Relaxed surfaces of SnTaO3 (C2)

Miller indices refer to the conventional cell with roughly a = 5.4 Å, b = 9.3 Å, c = 7.1 Å, beta = 103.1°. A slab's termination, or an adsorbate's site, needn't be the most stable one. Unless it was free, the lattice is the bulk crystal's, which may come from another functional.

A (001) slab (24 O, 8 Sn and 8 Ta atoms), relaxed in RPBE:
40
Lattice="5.4024 0 0 0 9.4217 0 0 0 28.968" pbc="T T F"
Sn 5.289 7.572 7.853
Sn 2.596 6.281 8.281
O 2.951 1.495 9.706
O 5.028 3.521 9.728
O 2.41 4.583 9.749
O 5.079 8.855 9.677
O 0.222 6.292 9.823
O 2.434 7.898 9.845
Ta 3.42 3.071 10.761
Ta 3.478 9.373 10.784
Ta 0.69 4.625 10.9
Ta 0.735 7.777 11.153
O 1.794 3.35 11.853
O 4.045 1.54 11.959
O 1.887 9.119 11.968
O 4.469 4.316 12.071
O 4.566 8.294 12.103
O 1.173 6.191 12.16
Sn 4.372 1.398 14.254
Sn 4.272 4.522 14.324
Sn 1.674 9.232 14.644
Sn 1.574 6.109 14.714
O 4.773 1.48 16.808
O 1.38 3.583 16.865
O 1.477 9.026 16.897
O 4.059 4.408 17
O 1.901 6.251 17.009
O 4.152 8.061 17.115
Ta 5.211 3.067 17.815
Ta 5.256 9.336 18.068
Ta 2.468 4.662 18.184
Ta 2.526 7.782 18.207
O 0.321 1.582 19.145
O 3.512 3.187 19.123
O 0.918 8.232 19.24
O 3.536 9.294 19.219
O 0.867 4.144 19.291
O 2.995 6.206 19.262
Sn 3.35 1.57 20.687
Sn 0.657 2.862 21.115

A (001) slab with N added as an adsorbate (1 N, 24 O, 8 Sn and 8 Ta atoms), relaxed in RPBE with the first 32 atoms held:
41
Lattice="5.4024 0 0 0 9.4217 0 0 0 28.968" pbc="T T F"
Sn 5.289 7.572 6.603
Sn 2.596 6.281 7.031
O 5.079 8.855 8.427
O 2.951 1.495 8.456
O 5.028 3.521 8.478
O 2.41 4.583 8.499
O 0.222 6.292 8.573
O 2.434 7.898 8.595
Ta 3.42 3.071 9.511
Ta 3.478 9.373 9.534
Ta 0.69 4.625 9.65
Ta 0.735 7.777 9.903
O 1.794 3.35 10.603
O 4.045 1.54 10.709
O 1.887 9.119 10.718
O 4.469 4.316 10.821
O 1.173 6.191 10.91
O 4.566 8.294 10.853
Sn 4.372 1.398 13.004
Sn 4.272 4.522 13.074
Sn 1.674 9.232 13.394
Sn 1.574 6.109 13.464
O 4.773 1.48 15.558
O 1.38 3.583 15.615
O 1.477 9.026 15.647
O 4.059 4.408 15.75
O 1.901 6.251 15.759
O 4.152 8.061 15.865
Ta 5.211 3.067 16.565
Ta 5.256 9.336 16.818
Ta 2.468 4.662 16.934
Ta 2.526 7.782 16.957
O 3.498 3.183 17.84
O 0.264 1.568 17.893
O 0.863 4.159 18.013
O 3.005 6.212 17.999
O 0.921 8.228 17.98
O 3.541 9.274 17.977
Sn 3.296 1.6 19.345
Sn 0.793 2.93 20.062
N 4.546 2.151 20.824

A (001) slab with N added as an adsorbate (1 N, 24 O, 8 Sn and 8 Ta atoms), relaxed in RPBE with the first 32 atoms held:
41
Lattice="5.4024 0 0 0 9.4217 0 0 0 28.968" pbc="T T F"
Sn 5.289 7.572 6.603
Sn 2.596 6.281 7.031
O 5.079 8.855 8.427
O 2.951 1.495 8.456
O 5.028 3.521 8.478
O 2.41 4.583 8.499
O 0.222 6.292 8.573
O 2.434 7.898 8.595
Ta 3.42 3.071 9.511
Ta 3.478 9.373 9.534
Ta 0.69 4.625 9.65
Ta 0.735 7.777 9.903
O 1.794 3.35 10.603
O 4.045 1.54 10.709
O 1.887 9.119 10.718
O 4.469 4.316 10.821
O 1.173 6.191 10.91
O 4.566 8.294 10.853
Sn 4.372 1.398 13.004
Sn 4.272 4.522 13.074
Sn 1.674 9.232 13.394
Sn 1.574 6.109 13.464
O 4.773 1.48 15.558
O 1.38 3.583 15.615
O 1.477 9.026 15.647
O 4.059 4.408 15.75
O 1.901 6.251 15.759
O 4.152 8.061 15.865
Ta 5.211 3.067 16.565
Ta 5.256 9.336 16.818
Ta 2.468 4.662 16.934
Ta 2.526 7.782 16.957
O 3.076 2.601 17.652
O 0.445 1.558 17.878
O 2.973 6.288 18.037
O 3.523 9.268 17.979
O 0.926 4.302 18.085
O 0.959 8.343 18.072
N 3.887 3.705 18.19
Sn 2.214 1.179 19.128
Sn 5.2 4.142 19.882

A (11-1) slab (18 O, 6 Sn and 6 Ta atoms), relaxed in r2SCAN with the first 10 atoms held:
30
Lattice="5.3027 0 0 -1.8378 7.5613 0 0 0 26.8985" pbc="T T F"
Sn -0.037 2.569 11.615
O 2.19 5.344 12.065
O 5.102 0.592 12.791
Ta 1.674 6.988 12.992
O 2.442 0.937 13.63
O 0.069 6.045 13.73
Ta 0.901 0.082 14.402
Sn -0.031 3.859 14.396
O 2.735 6.468 14.583
O 0.294 1.776 15.283
O -1.072 4.532 7.104
Sn 3.521 0.466 7.816
O 0.503 6.46 8.645
Ta -1.048 5.254 8.676
O 2.979 6.723 9.076
O 2.81 4.247 9.605
O 0.128 4.484 10.13
Ta 1.638 5.658 10.241
Sn 2.677 1.936 10.3
O 1.118 7.382 11.117
Sn 2.581 4.519 15.605
O -0.43 7.234 16.24
O 2.667 2.396 16.612
Ta 0.965 1.245 17.234
O 0.116 3.085 17.779
O 4.719 0.674 18.117
Ta 3.586 2.326 18.219
Sn 1.314 4.929 18.357
O 2.145 1.114 18.723
O 2.935 3.79 19.14

A (112) slab (30 O, 10 Sn and 10 Ta atoms), relaxed in r2SCAN with the first 19 atoms held:
50
Lattice="5.3027 0 0 0.8135 12.6199 0 0 0 27.2978" pbc="T T F"
O 3.003 7.44 11.515
Ta 2.528 9.301 11.622
O 1.426 10.968 11.902
O 0.883 5.889 12.442
O 4.069 10.186 12.361
Sn 3.434 1.07 12.865
O 3.549 5.104 12.979
Ta 2.487 6.751 13.273
O 1.921 8.666 13.423
Sn 1.59 12.408 13.696
O 0.352 3.585 14.011
Ta 5.179 5.447 14.117
O 4.077 7.114 14.398
O 3.534 2.034 14.937
O 1.417 6.331 14.856
Sn 1.596 9.835 15.361
O 0.897 1.249 15.475
Ta 5.138 2.897 15.768
O 4.572 4.811 15.918
O 5.328 1.18 7.519
O 2.647 0.444 7.879
Sn 3.496 8.724 8.026
O 1.177 3.74 8.437
Ta 1.49 1.921 8.565
Ta 4.217 0.524 8.904
Sn 0.834 7.475 8.933
O 5.551 11.281 8.976
O 3.256 2.203 9.519
O 3.55 9.695 9.942
O 0.525 1.346 10.015
Sn 0.907 4.804 10.289
O 0.901 8.958 10.479
Ta 5.126 10.699 10.777
O 4.499 12.507 10.897
Sn 3.54 3.602 11.144
Sn 4.107 8.649 16.19
Ta 2.509 1.449 16.595
O 3.963 12.337 16.599
O 1.513 3.362 16.779
O 3.99 2.623 17.353
Sn 1.032 7.254 17.41
O 1.7 10.906 17.434
Sn 3.043 4.622 17.615
O 4.308 10.069 17.924
O 1.949 0.976 18.395
Ta 3.345 11.76 18.529
Ta 0.715 10.35 18.927
O 0.983 8.523 19.088
O 4.883 11.817 19.608
O 2.209 11.091 19.907

A (011) slab (48 O, 16 Sn and 16 Ta atoms), relaxed in r2SCAN with the first 34 atoms held:
80
Lattice="10.6053 0 0 1.627 11.4628 0 0 0 25.8908" pbc="T T F"
O 5.555 3.202 10.941
O 10.857 3.202 10.941
Ta 4.489 1.611 11.127
Ta 9.792 1.611 11.127
Sn 5.303 7.33 11.118
Sn 10.605 7.33 11.118
O 5.587 11.127 11.097
O 10.89 11.127 11.097
Ta 1.838 2.8 12.014
Ta 7.14 2.8 12.014
O 2.367 4.709 12.016
O 7.669 4.709 12.016
O 0.8 1.098 12.199
O 6.103 1.098 12.199
O 3.424 1.885 12.705
O 8.726 1.885 12.705
Sn 5.303 9.778 12.945
Sn 10.605 9.778 12.945
O 5.527 6.173 13.078
O 10.83 6.173 13.078
O 2.903 6.882 13.689
O 8.206 6.882 13.689
O 1.309 3.343 13.845
O 6.612 3.343 13.845
Ta 1.838 5.291 13.874
Ta 7.14 5.291 13.874
Sn 2.651 11.01 13.865
Sn 7.954 11.01 13.865
Ta 4.489 6.479 14.762
Ta 9.792 6.479 14.762
O 5.018 8.389 14.763
O 10.321 8.389 14.763
O 3.451 4.777 14.947
O 8.754 4.777 14.947
O 1.894 10.149 7.706
O 7.2 10.12 7.691
O 4.504 10.805 8.1
O 9.807 10.863 8.145
O 2.99 7.491 8.385
O 8.344 7.493 8.399
Sn 3.109 3.662 8.484
Sn 7.801 3.687 8.512
Sn 10.75 3.325 8.609
Ta 3.36 9.288 8.685
Ta 8.646 9.308 8.665
Ta 11.374 10.634 9.145
Ta 6.068 10.669 9.143
O 4.873 1.08 9.276
O 10.297 1.18 9.251
O 10.463 8.914 9.543
O 5.113 8.904 9.582
Sn 2.654 6.212 10.053
Sn 7.992 6.232 10.075
O 2.408 9.773 10.174
O 7.716 9.758 10.166
O 8.192 2.548 10.338
O 2.862 2.575 10.334
O 6.048 5.575 15.467
Sn 8.901 2.674 15.573
O 0.915 5.734 15.574
Sn 1.249 1.847 15.668
Sn 5.994 1.804 15.719
O 2.834 9.832 15.733
O 8.139 9.68 15.753
O 5.485 10.576 16.308
O 3.66 7.097 16.534
O 10.731 10.555 16.539
O 9.352 6.953 16.593
Sn 3.651 3.442 16.674
Ta 9.788 8.832 16.715
Ta 4.539 8.956 16.725
Ta 1.897 10.322 17.249
Ta 7.182 10.211 17.277
O 0.698 0.623 17.433
O 5.913 0.535 17.516
Sn 1.837 6.447 17.518
O 11.536 8.381 17.536
O 6.019 8.66 17.832
O 8.695 9.34 18.185
O 3.349 9.41 18.178

A (111) slab (18 O, 6 Sn and 6 Ta atoms), relaxed in r2SCAN with the first 10 atoms held:
30
Lattice="5.3027 0 0 -1.8379 9.1135 0 0 0 24.5927" pbc="T T F"
Sn 3.428 5.095 10.906
O 0.883 7.595 11.485
O 3.759 1.421 11.668
Ta 2.487 8.653 12.048
O 3.549 6.988 12.217
O 0.612 0.196 13.032
Sn 3.434 3.077 13.213
Ta -0.123 7.629 13.218
O 0.352 5.81 13.626
O 1.417 8.682 13.687
O -0.101 1.623 8.119
O 0.914 4.415 8.124
Sn -0.76 8.333 8.394
Ta 1.297 2.811 8.837
O 2.398 0.904 8.865
O 3.096 3.232 9.522
Ta 4.077 1.536 9.702
Sn 0.779 6.088 9.77
O 3.071 8.864 10.073
O 0.317 2.726 10.38
Sn 0.705 2.15 14.359
O 3.52 4.623 14.869
O -0.618 7.562 15.137
O 0.872 3.995 15.507
Ta -0.127 5.763 15.603
Sn 2.67 0.952 16.21
Ta 2.544 4.539 16.481
O 1.405 6.112 16.682
O 2.705 2.815 17.168
O 4.057 5.494 17.164

A (13-2) slab (30 O, 10 Sn and 10 Ta atoms), relaxed in r2SCAN with the first 18 atoms held:
50
Lattice="8.3174 0 0 -1.556 9.0517 0 0 0 25.1273" pbc="T T F"
O -0.34 6.13 10.588
Ta 7.05 4.415 10.759
Ta 6.558 7.412 10.793
O 5.524 5.7 10.924
O 0.455 3.469 11.022
O -0.472 8.934 10.996
Sn 3.495 5.279 11.892
Sn 2.973 8.299 11.887
O 7.019 4.097 12.715
O 6.424 7.735 12.685
O 1.869 1.85 12.807
Ta 0.942 0.135 12.977
Ta 0.449 3.132 13.012
O 7.733 1.42 13.142
O 1.737 4.655 13.215
O 1.108 8.241 13.241
Sn 5.704 0.999 14.11
Sn 5.182 4.019 14.105
O 4.242 7.724 7.212
Sn 0.513 4.367 7.413
O 7.064 1.476 7.703
O 4.205 3.458 8.109
Ta 5.039 8.756 8.355
Sn 0.544 7.204 8.52
Ta 5.718 2.619 8.641
O 7.154 4.104 8.743
O 6.816 7.799 8.741
O 4.963 0.842 8.873
Sn 2.43 3.617 9.593
Sn 2.962 0.625 9.906
O 4.865 8.235 10.277
O 5.79 2.925 10.499
O 0.29 3.468 14.917
O -0.684 8.834 14.904
O 2.397 6.643 15.065
O 3.846 0.449 15.305
O 3.329 4.005 15.289
Ta 1.513 4.915 15.314
Ta 1.036 7.972 15.313
O -0.035 6.204 15.613
Sn 6.011 6.228 15.91
O 4.9 2.435 16.5
Sn 7.352 0.18 16.606
Ta 3.719 3.811 17.201
O 1.917 4.588 17.159
O 1.075 8.492 17.169
Ta 4.01 0.827 17.26
O 4.997 5.116 17.469
O 3.951 9.038 17.813
O 3.234 2.262 18.312

A (101) slab (36 O, 12 Sn and 12 Ta atoms), relaxed in r2SCAN with the first 20 atoms held:
60
Lattice="9.1845 0 0 0 9.7499 0 0 0 25.1042" pbc="T T F"
O 6.191 1.957 11.18
O 8.975 2.337 11.521
Ta 4.613 0.778 11.62
Ta 7.722 0.778 11.62
O 3.449 2.31 11.587
Sn 1.573 5.653 11.62
Sn 4.628 5.653 11.62
O 3.449 8.997 11.653
O 8.975 8.97 11.718
O 6.191 9.349 12.059
O 1.599 3.842 13.045
O 4.383 4.221 13.386
O 8.041 1.131 13.518
Ta 0.021 2.663 13.485
Ta 3.13 2.663 13.485
O 8.041 4.194 13.452
Sn 0.036 7.538 13.485
Sn 6.166 7.538 13.485
O 4.383 1.104 13.584
O 1.599 1.484 13.924
O 6.236 7.136 6.96
O 3.799 5.01 7.693
O 3.537 8.106 7.84
O 8.922 8.152 7.849
Sn 1.328 1.817 7.915
O 8.843 5.132 7.943
Ta 4.714 6.588 7.998
Ta 7.791 6.605 8.093
Sn 3.88 3.145 8.721
O 6.222 5.59 8.832
O 1.623 0.128 9.208
O 4.337 0.508 9.661
O 8.088 0.458 9.721
Sn 0.094 3.821 9.749
Ta 0.029 8.647 9.707
Ta 3.194 8.696 9.681
O 4.433 7.102 9.884
O 7.996 7.136 9.927
Sn 6.344 3.885 10.12
O 1.628 7.549 10.159
O 6.22 5.642 14.945
Sn 1.751 9.306 14.984
O 3.404 6.055 15.177
O 9.026 6.089 15.22
O 8.929 2.933 15.443
O 3.496 2.983 15.383
Ta 4.621 4.544 15.397
Ta 7.786 4.495 15.423
Sn 4.686 9.37 15.355
O 6.215 3.313 15.896
O 1.63 7.601 16.272
Sn 8.473 0.296 16.384
Ta 3.199 6.586 17.011
Ta 0.122 6.603 17.106
Sn 5.921 1.624 17.189
O 4.251 8.059 17.161
O 4.329 5.039 17.255
O 8.129 5.085 17.264
O 8.391 8.181 17.411
O 1.644 6.055 18.145

A (010) slab (36 O, 12 Sn and 12 Ta atoms), relaxed in r2SCAN with the first 26 atoms held:
60
Lattice="5.3027 0 0 -2.0486 13.7172 0 0 0 28.7021" pbc="T T F"
O 2.936 2.288 12.042
O 3.994 4.571 12.042
O -0.74 9.146 12.042
O 0.318 11.429 12.042
Sn 2.651 0 12.068
Sn -1.024 6.859 12.068
Sn 0 0 13.605
Ta 3.465 3.429 13.62
Sn 1.627 6.859 13.605
Ta -0.211 10.288 13.62
O -0.224 2.263 13.85
O 1.851 4.596 13.85
O 1.403 9.121 13.85
O 3.479 11.454 13.85
O 2.399 2.328 14.784
O 4.53 4.53 14.784
O -1.276 9.187 14.784
O 0.855 11.389 14.784
Ta 0.814 3.429 15.104
Ta 2.441 10.288 15.104
O 0.285 2.288 16.635
O 1.342 4.571 16.635
O 1.912 9.146 16.635
O 2.969 11.429 16.635
Sn 0 0 16.66
Sn 1.627 6.859 16.66
O 0.778 3.178 7.203
Sn 1.93 6.804 7.638
O 2.055 8.882 7.584
Ta 0.807 3.171 8.934
Sn -0.727 6.771 9.126
Ta 2.401 9.856 9.129
Sn 3.596 0.268 9.243
O 0.949 11.161 9.158
O -1.111 8.968 9.35
O 2.35 2.039 9.393
O -0.649 4.471 9.381
O 4.827 2.015 9.919
O 1.993 4.473 9.862
O 3.55 11.294 9.962
O 1.459 9.011 10.442
Ta 3.44 3.427 10.49
Ta -0.202 10.337 10.485
Sn -1.007 6.828 18.016
Sn 2.688 0.183 18.131
O 0.615 11.474 18.12
Ta 0.773 3.465 18.242
Ta 2.304 10.247 18.193
O 4.556 4.81 18.643
O 2.297 2.285 18.653
O 3.845 9.261 18.748
O 4.926 2.394 19.311
O 1.842 4.651 19.312
O 1.121 9.402 19.444
O 3.17 11.595 19.457
Ta -0.298 10.733 19.556
Ta 3.398 3.562 19.76
Sn 1.942 13.088 20.752
O 0.363 11.637 21.003
O 3.382 3.484 21.487

A (130) slab (48 O, 16 Sn and 16 Ta atoms), relaxed in r2SCAN with the first 26 atoms held:
80
Lattice="9.1845 0 0 2.8181 13.8133 0 0 0 25.4374" pbc="T T F"
Ta 3.011 4.232 11.418
Ta 9.158 4.227 11.377
Ta 4.42 11.139 11.418
Ta 10.567 11.134 11.377
O 1.506 3.195 12.02
O 2.915 10.101 12.02
O 4.293 3.192 12.555
O 7.934 3.219 12.566
O 5.702 10.099 12.555
O 9.343 10.125 12.566
Sn 4.61 0.933 12.722
Sn 7.675 0.933 12.716
Sn 6.019 7.84 12.722
Sn 9.084 7.839 12.716
O 3.352 5.507 12.818
O 8.85 5.548 12.822
O 4.761 12.413 12.818
O 10.259 12.455 12.822
O 6.091 5.631 13.311
O 7.5 12.538 13.311
Ta 4.565 4.539 14.01
Ta 5.974 11.446 14.01
Ta 7.603 4.544 14.051
Ta 9.012 11.451 14.051
O 6.099 3.507 14.653
O 7.508 10.414 14.653
Sn 1.456 5.981 7.085
Sn 2.865 12.888 7.085
O 3.242 4.833 7.507
O 8.928 4.796 7.492
O 4.651 11.74 7.507
O 10.338 11.702 7.492
O 6.076 5.66 8.36
O 7.485 12.567 8.36
O 6.081 3.214 8.596
O 7.49 10.121 8.596
Ta 4.578 4.465 8.729
Ta 7.593 4.481 8.74
Ta 5.987 11.371 8.729
Ta 9.002 11.388 8.74
O 8.646 3.106 9.846
O 10.055 10.013 9.846
O 3.561 3.195 9.879
O 4.97 10.102 9.879
Sn 8.787 0.595 9.964
Sn 10.196 7.501 9.964
O 8.002 5.47 10.285
O 4.203 5.555 10.304
O 9.411 12.377 10.285
O 5.612 12.462 10.304
O 1.5 5.315 10.687
O 2.909 12.222 10.687
Sn 2.414 0.66 10.961
Sn 3.823 7.567 10.961
O 3.206 3.407 14.968
O 4.615 10.314 14.968
Sn 2.952 1.092 15.188
O 8.764 3.371 15.185
Sn 4.361 7.998 15.188
O 10.173 10.277 15.185
Sn 9.095 1.253 15.515
O 8.093 5.73 15.489
Sn 10.504 8.16 15.515
O 9.502 12.637 15.489
O 4.165 5.602 15.579
O 5.574 12.508 15.579
Ta 2.993 4.304 16.658
Ta 9.206 4.647 16.726
Ta 4.403 11.211 16.658
Ta 10.615 11.554 16.726
Sn 5.431 1.922 16.847
Sn 6.84 8.829 16.847
O 1.668 5.729 16.926
O 3.077 12.635 16.926
O 1.457 3.233 16.963
O 2.866 10.14 16.963
O 4.322 3.522 17.674
O 5.731 10.428 17.674
O 8.234 4.478 18.145
O 9.643 11.384 18.145

A (20-1) slab (48 O, 16 Sn and 16 Ta atoms), relaxed in r2SCAN with the first 24 atoms held:
80
Lattice="8.3174 0 0 1.8248 15.3154 0 0 0 25.389" pbc="T T F"
Ta 5.928 1.607 11.383
Ta 7.644 4.199 11.383
Ta 2.681 9.265 11.383
Ta 4.398 11.857 11.383
O 5.923 3.503 12.075
O 2.676 11.161 12.075
O 4.508 1.151 12.6
O 7.502 5.797 12.582
O 1.262 8.809 12.6
O 4.256 13.454 12.582
Sn 4.057 4.708 12.694
Sn 5.744 7.255 12.694
Sn 9.128 12.366 12.694
Sn 2.498 14.913 12.694
O 6.961 0.647 12.807
O 0.606 3.735 12.789
O 3.715 8.304 12.807
O 5.677 11.393 12.789
O 2.22 5.955 13.314
O 7.291 13.613 13.314
Ta 5.435 0.154 14.006
Ta 8.79 5.22 14.006
Ta 2.189 7.812 14.006
Ta 5.543 12.878 14.006
Sn 5.059 9.553 7.06
O 7.989 4.888 7.235
O 5.469 1.135 7.264
O 3.085 8.866 7.453
O 4.969 11.662 7.473
O 7.1 13.754 8.41
O 4.875 14.912 8.443
O 2.103 6.079 8.509
O 8.436 7.635 8.554
Ta 4.815 0.443 8.698
Ta 8.401 5.666 8.715
Ta 2.038 8.021 8.71
Ta 5.274 13.019 8.675
Sn 9.154 13.587 9.293
Sn 3.052 4.343 9.724
O 1.548 9.613 9.84
O 3.714 12.817 9.837
Sn 0.873 0.872 9.948
O 4.61 1.923 9.964
O 6.932 5.317 9.961
Sn 6.09 8.723 9.989
O 0.945 4.457 10.146
O 6.213 0.034 10.159
O 3.1 7.704 10.259
Sn 7.98 11.061 10.343
O 6.061 12.231 10.269
O 7.664 2.314 10.69
O 4.46 9.996 10.711
O 8.738 7.107 14.669
O 5.547 14.797 14.69
Sn 3.396 3.204 15.141
O 3.903 12.745 15.12
O 5.21 1.803 15.162
O 7.261 4.835 15.244
O 1.771 9.381 15.202
Sn 6.939 8.218 15.281
Sn 1.859 0.415 15.438
O 1.326 4.192 15.447
O 3.464 7.586 15.475
O 6.201 11.913 15.541
O 8.496 15.148 15.473
Sn 9.099 11.26 15.621
Sn 5.229 5.62 15.731
Ta 6.289 1.313 16.689
O 8.26 1.724 16.718
Ta 8.133 3.695 16.733
Ta 3.149 9.131 16.706
Ta 4.599 11.831 16.656
O 2.729 11.14 16.773
O 4.911 9.918 16.95
O 6.26 3.199 17.117
O 5.165 0.454 17.877
O 4.968 13.105 17.933
O 8.642 4.437 18.202
O 2.494 8.49 18.164
Sn 4.998 15.181 18.33

A (021) slab (18 O, 6 Sn and 6 Ta atoms), relaxed in r2SCAN with the first 10 atoms held:
30
Lattice="5.3027 0 0 -1.0243 8.254 0 0 0 25.1031" pbc="T T F"
O 1.309 0.423 11.266
O 0.224 3.346 11.484
Ta 1.838 2.249 11.942
O 2.903 3.811 12.296
Sn 0 6.79 12.56
O 3.451 1.408 12.782
Ta 4.489 3.074 13.174
O 0.772 1.982 13.521
O -0.285 4.875 13.812
Sn 2.651 7.645 13.837
O 2.883 0.47 7.719
O 2.974 5.907 7.722
O 0.179 1.049 8.387
Ta 3.313 7.631 8.373
O -0.18 7.021 9.068
Ta 1.751 0.555 9.271
Sn 2.771 4.522 9.312
O 2.32 2.344 9.927
O 2.405 7.583 9.949
Sn 0.129 5.18 10.224
O 3.972 2.947 15.067
O 2.833 5.781 15.216
Ta 4.477 4.679 15.819
O 0.184 6.306 16.071
Sn 3.591 0.934 16.471
O 0.73 3.948 16.806
Ta 1.872 5.737 16.831
O 3.348 4.566 17.365
Sn 0.956 1.923 17.666
O 2.278 7.293 17.662

A (13-2) slab (60 O, 20 Sn and 20 Ta atoms), relaxed in r2SCAN with the first 36 atoms held:
100
Lattice="8.3174 0 0 -3.1119 18.1035 0 0 0 25.9969" pbc="T T F"
O 5.524 5.7 10.924
O 3.968 14.752 10.924
O 0.455 3.469 11.022
O -0.472 8.934 10.996
O -1.101 12.521 11.022
O -2.028 17.986 10.996
Sn 3.495 5.279 11.892
Sn 2.973 8.299 11.887
Sn 1.939 14.33 11.892
Sn 1.417 17.35 11.887
O 7.019 4.097 12.715
O 6.424 7.735 12.685
O 5.464 13.149 12.715
O 4.868 16.787 12.685
O 1.869 1.85 12.807
O 0.313 10.901 12.807
Ta 0.942 0.135 12.977
Ta 0.449 3.132 13.012
Ta -0.614 9.186 12.977
Ta -1.106 12.184 13.012
O 7.733 1.42 13.142
O 6.177 10.472 13.142
O 1.737 4.655 13.215
O 1.108 8.241 13.241
O 0.181 13.706 13.215
O -0.448 17.293 13.241
Sn 5.704 0.999 14.11
Sn 5.182 4.019 14.105
Sn 4.148 10.05 14.11
Sn 3.626 13.07 14.105
O 0.316 3.455 14.904
O -0.645 8.869 14.933
O -1.24 12.507 14.904
O -2.201 17.921 14.933
O 2.522 6.621 15.025
O 0.966 15.673 15.025
O 2.618 16.775 7.185
Sn -1.193 13.484 7.347
O 3.844 7.616 7.54
O 7.016 1.449 7.69
O 5.134 10.495 7.671
O 4.235 3.484 8.112
O 2.532 12.633 8.142
Ta 3.365 17.834 8.34
Ta 4.715 8.737 8.521
Sn -1.109 16.256 8.573
Ta 5.793 2.691 8.65
Ta 4.015 11.699 8.662
O 5.532 13.105 8.746
O 7.085 4.121 8.777
O 6.451 7.952 8.847
O 5.158 16.925 8.773
O 4.919 0.844 8.883
O 3.122 10.028 9.085
Sn 2.436 3.78 9.24
Sn 0.824 12.888 9.497
Sn 2.98 0.711 9.856
O 3.225 17.315 10.338
Sn 1.364 10.117 10.437
O -1.92 15.212 10.374
O 5.809 2.859 10.525
O 4.643 8.302 10.489
O 4.212 12.004 10.55
O -0.366 6.16 10.571
Ta 7.113 4.419 10.685
Ta 6.504 7.42 10.711
Ta 5.494 13.436 10.76
Ta 4.897 16.525 10.784
Ta 1.672 4.967 15.149
Ta 1.069 7.999 15.254
O 2.299 9.531 15.317
O 1.792 13.005 15.313
Ta 0.013 13.934 15.28
Ta -0.484 16.924 15.255
O 3.92 0.41 15.397
O 0.081 6.207 15.411
O -1.526 15.24 15.512
O 3.362 4.115 15.607
Sn 4.435 15.164 15.942
Sn 6.343 5.947 16.04
Sn 4.25 18.066 16.363
Sn 5.8 9.129 16.621
O 3.355 11.478 16.584
O 4.721 2.398 17.129
Sn 7.695 3.568 17.107
O 1.38 4.353 17.104
O 1.106 8.429 17.143
O 0.35 13.627 17.148
Ta 2.143 12.825 17.239
O -0.489 17.327 17.151
Ta 3.996 0.61 17.295
Ta 2.449 9.846 17.283
Ta 3.213 3.581 17.516
O 3.394 14.171 17.516
O 3.94 9.01 17.846
O 2.413 17.896 17.791
O 2.482 1.799 18.168
O 1.622 11.274 18.325
O 3.916 4.699 18.635
Sn 0.418 1.224 18.672
